Relaxed structures: Fd-3m Ge(110) on Pn-3m SiC2N4(110)

3 cells of Ge(110) on 1 of SiC2N4(110), with [1-1-2] along [001]; the film is strained by −4.2% and −4.2% in the plane and +3.3% along its normal. The learned potential PET-MAD placed the film on the substrate, for up to three pairs of terminations. DFT then relaxed up to 6 Å on each side of the interface, with the rest of the substrate held and the rest of the film rigid, and the same atoms of each slab alone.

The strained slab of Fd-3m Ge(110) alone (Ge66H6), relaxed in r2SCAN+rVV10:
72
Lattice="6.6394 0 0 0 9.3895 0 0 0 35.84" pbc="T T F"
Ge 4.259 0.705 6.815
Ge 6.471 3.835 6.815
Ge 2.045 6.964 6.814
Ge 6.387 1.549 7.652
Ge 1.96 4.678 7.652
Ge 4.173 7.808 7.651
Ge 3.508 1.236 9.193
Ge 5.721 4.366 9.194
Ge 1.295 7.495 9.193
Ge 1.194 0.522 9.298
Ge 3.408 3.652 9.298
Ge 5.62 6.782 9.298
Ge 4.516 0.523 11.315
Ge 0.09 3.653 11.315
Ge 2.303 6.783 11.315
Ge 0.153 1.265 11.37
Ge 2.366 4.395 11.37
Ge 4.579 7.524 11.37
Ge 1.213 0.513 13.403
Ge 3.481 1.257 13.403
Ge 3.426 3.643 13.403
Ge 5.694 4.387 13.403
Ge 5.64 6.773 13.403
Ge 1.267 7.517 13.403
Ge 4.533 0.513 15.469
Ge 0.161 1.257 15.469
Ge 0.107 3.643 15.469
Ge 2.374 4.387 15.469
Ge 2.32 6.773 15.469
Ge 4.587 7.517 15.469
Ge 1.213 0.513 17.535
Ge 3.481 1.257 17.534
Ge 3.426 3.643 17.535
Ge 5.694 4.387 17.534
Ge 5.64 6.773 17.535
Ge 1.267 7.517 17.534
Ge 4.533 0.513 19.601
Ge 0.161 1.257 19.6
Ge 0.107 3.643 19.601
Ge 2.374 4.387 19.6
Ge 2.32 6.773 19.601
Ge 4.587 7.517 19.6
Ge 1.213 0.513 21.666
Ge 3.481 1.257 21.666
Ge 3.426 3.643 21.666
Ge 5.694 4.387 21.666
Ge 5.64 6.773 21.666
Ge 1.267 7.517 21.666
Ge 4.534 0.513 23.725
Ge 0.16 1.258 23.726
Ge 0.108 3.643 23.725
Ge 2.373 4.388 23.726
Ge 2.321 6.773 23.725
Ge 4.586 7.517 23.726
Ge 1.209 0.517 25.787
Ge 3.485 1.255 25.786
Ge 3.422 3.647 25.787
Ge 5.698 4.385 25.786
Ge 5.635 6.777 25.787
Ge 1.272 7.515 25.786
Ge 4.534 0.511 27.843
Ge 0.155 1.26 27.843
Ge 0.108 3.641 27.843
Ge 2.368 4.39 27.843
Ge 2.321 6.771 27.843
Ge 4.581 7.52 27.843
H 0.956 0.695 29.027
H 3.732 1.076 29.027
H 3.169 3.825 29.027
H 5.945 4.206 29.027
H 5.382 6.954 29.027
H 1.519 7.335 29.027
